Relaxed point defects in ZnBeMg2Te4 (I-4)

Each is one defect in a periodic cell, named by the atoms that it adds and removes. Nearby atoms may have rearranged, and its site needn't be the most stable one. Unless it was free, the lattice is the bulk crystal's, which may come from another functional.

Li in place of one Mg atom (Be6LiMg11Te24Zn6, charge +1), loosely relaxed in r2SCAN:
48
Lattice="3.1126 -9.3378 -6.0685 3.1126 9.3378 -6.0685 9.3378 -3.1126 6.0685" pbc="T T T"
Be 5.797 -3.506 -9.531
Te 4.76 -4.506 -7.65
Te 4.803 1.801 -7.633
Te 7.93 -0.949 -6.831
Mg 6.272 -6.27 -6.089
Zn 9.432 -2.986 -5.849
Li 5.732 0.278 -5.747
Te 8.246 1.085 -4.827
Te 14.17 -4.757 -4.552
Te 4.437 4.73 -4.625
Te 4.486 -7.708 -4.495
Te 7.995 -4.743 -4.513
Te 4.434 -1.55 -4.444
Te 10.982 -1.58 -4.315
Be 9.424 -6.192 -3.098
Be 3.072 -0.076 -3.084
Be 9.281 6.24 -3.064
Mg 6.285 -9.188 -2.965
Be 3.119 -6.224 -3.044
Mg 6.217 -3.134 -3.05
Be 9.47 -0.173 -3.03
Mg 5.995 3.214 -2.953
Mg 12.63 -3.206 -2.828
Te 10.793 -11.119 -1.609
Te 8.027 -7.541 -1.619
Te 4.605 -4.883 -1.577
Te 10.83 -4.869 -1.572
Te 1.603 -1.387 -1.611
Te 7.869 -1.407 -1.599
Te 4.588 1.293 -1.63
Te 10.729 1.405 -1.641
Te 7.715 4.947 -1.631
Zn 6.336 -6.221 -0.123
Mg 3.14 -3.077 -0.061
Zn 12.359 -0.064 -0.142
Mg 9.234 3.168 -0.089
Mg 9.384 -9.363 0.006
Zn 12.424 -6.219 0.021
Mg 9.304 -3.162 0.004
Zn 0.031 0.007 -0.043
Zn 6.247 -0.025 -0.005
Te 11.073 -1.664 1.546
Te 7.625 1.631 1.543
Te 11.106 -7.885 1.575
Te 7.524 -4.621 1.602
Te 4.799 -1.596 1.606
Mg 9.337 -6.257 2.99
Mg 9.328 -0.048 3.008

Li in place of one Mg atom (Be16LiMg31Te64Zn16, charge -1), relaxed in r2SCAN:
128
Lattice="0 -12.4504 -12.137 -12.4504 0 -12.137 12.4504 0 -12.137" pbc="T T T"
Mg -3.103 -12.438 -33.362
Be -0.001 -9.337 -33.355
Te -1.476 -10.698 -31.907
Mg -6.219 -12.441 -30.335
Mg 0.029 -12.415 -30.299
Zn 3.086 -9.385 -30.302
Zn -3.086 -9.291 -30.3
Mg -0.03 -6.263 -30.295
Te -4.472 -10.98 -28.756
Te 1.736 -10.963 -28.714
Te -1.737 -7.715 -28.71
Be -9.338 -12.449 -27.303
Be -3.105 -12.446 -27.274
Be 3.103 -12.441 -27.338
Mg -6.21 -9.338 -27.311
Li -0.002 -9.343 -27.31
Mg 6.209 -9.336 -27.315
Be 3.103 -6.233 -27.277
Mg -0.002 -3.125 -27.314
Te -7.861 -11.081 -25.856
Te -1.623 -11.078 -25.906
Te 4.584 -11.085 -25.86
Te -4.583 -7.59 -25.857
Te 1.621 -7.604 -25.912
Te -1.639 -4.861 -25.863
Zn -0.048 -12.427 -24.317
Zn 6.22 -12.442 -24.283
Mg -3.075 -9.37 -24.319
Mg -9.336 -9.34 -24.266
Mg 3.073 -9.307 -24.321
Mg 9.335 -9.335 -24.268
Zn 0.045 -6.253 -24.323
Zn -6.22 -6.233 -24.281
Zn 6.22 -6.227 -24.27
Mg -3.104 -3.119 -24.282
Mg 3.113 -3.116 -24.269
Te -11.084 -10.81 -22.681
Te -4.855 -10.799 -22.7
Te 1.355 -10.811 -22.711
Te 7.59 -10.813 -22.686
Te -7.591 -7.862 -22.686
Te -1.357 -7.864 -22.713
Te 4.853 -7.877 -22.702
Te -4.863 -4.584 -22.694
Te 1.356 -4.582 -22.696
Te -1.368 -1.636 -22.687
Mg 3.101 -12.44 -21.264
Be -0.001 -9.338 -21.257
Mg -3.102 -6.235 -21.265
Mg 3.111 -6.224 -21.266
Be -6.223 -9.342 -21.239
Be 6.221 -9.334 -21.24
Mg -9.348 -6.236 -21.225
Mg 9.336 -6.226 -21.222
Be 0.003 -3.111 -21.237
Be 6.224 -3.114 -21.237
Mg 3.113 0 -21.223
Te -7.696 -10.699 -19.787
Te -1.476 -10.707 -19.8
Te 4.746 -10.709 -19.795
Te -10.975 -7.977 -19.77
Te -4.746 -7.967 -19.796
Te 1.476 -7.969 -19.8
Te 7.696 -7.978 -19.786
Te -7.7 -4.479 -19.788
Te -1.479 -4.482 -19.797
Te 4.745 -4.485 -19.796
Te -4.75 -1.745 -19.789
Te 1.464 -1.74 -19.781
Zn -3.113 -9.342 -18.214
Zn 3.114 -9.334 -18.214
Mg -6.232 -6.234 -18.199
Mg 0.002 -6.224 -18.213
Mg 6.229 -6.223 -18.211
Zn -3.104 -3.108 -18.202
Zn 3.113 -3.108 -18.212
Te -4.479 -10.976 -16.625
Te 1.748 -10.976 -16.626
Te -7.98 -7.696 -16.622
Te -1.748 -7.698 -16.626
Te 4.478 -7.699 -16.623
Te -10.699 -4.755 -16.623
Te -4.475 -4.755 -16.626
Te 1.746 -4.753 -16.625
Te 7.963 -4.743 -16.627
Te -7.975 -1.47 -16.624
Te -1.752 -1.47 -16.623
Te 4.486 -1.483 -16.627
Mg 0 -9.337 -15.176
Be -3.113 -6.226 -15.167
Be 3.112 -6.226 -15.17
Be 9.346 -6.236 -15.2
Mg -6.226 -3.114 -15.172
Mg 0 -3.098 -15.176
Mg 6.225 -3.112 -15.18
Te -1.636 -11.081 -13.719
Te -4.589 -7.595 -13.721
Te 1.636 -7.594 -13.717
Te -1.636 -4.857 -13.72
Te 4.586 -4.859 -13.72
Te -7.853 -4.849 -13.716
Te -10.815 -1.368 -13.721
Te -4.599 -1.379 -13.715
Te 1.638 -1.364 -13.724
Te 7.865 -1.367 -13.72
Zn -0.004 -6.226 -12.13
Mg -3.114 -3.111 -12.13
Mg 3.103 -3.106 -12.144
Zn -12.447 0 -12.131
Zn -6.221 -0.001 -12.132
Te -1.359 -1.646 -10.555
Te 4.862 -1.64 -10.558
Te -1.368 -7.865 -10.544
Te -4.859 -4.59 -10.547
Te 1.367 -4.589 -10.549
Te -7.594 -1.636 -10.547
Be -0.004 -3.117 -9.097
Be 6.225 -3.112 -9.101
Mg -3.113 -0.002 -9.126
Te -4.746 -1.743 -7.659
Te 1.479 -1.743 -7.658
Te -1.464 -4.488 -7.641
Zn -3.113 -3.119 -6.075
Zn 3.105 -3.117 -6.064
Mg -6.23 -0.003 -6.074
Mg -0.003 -0.001 -6.076
Te -1.748 -1.472 -4.489
Be -3.113 0.001 -3.034
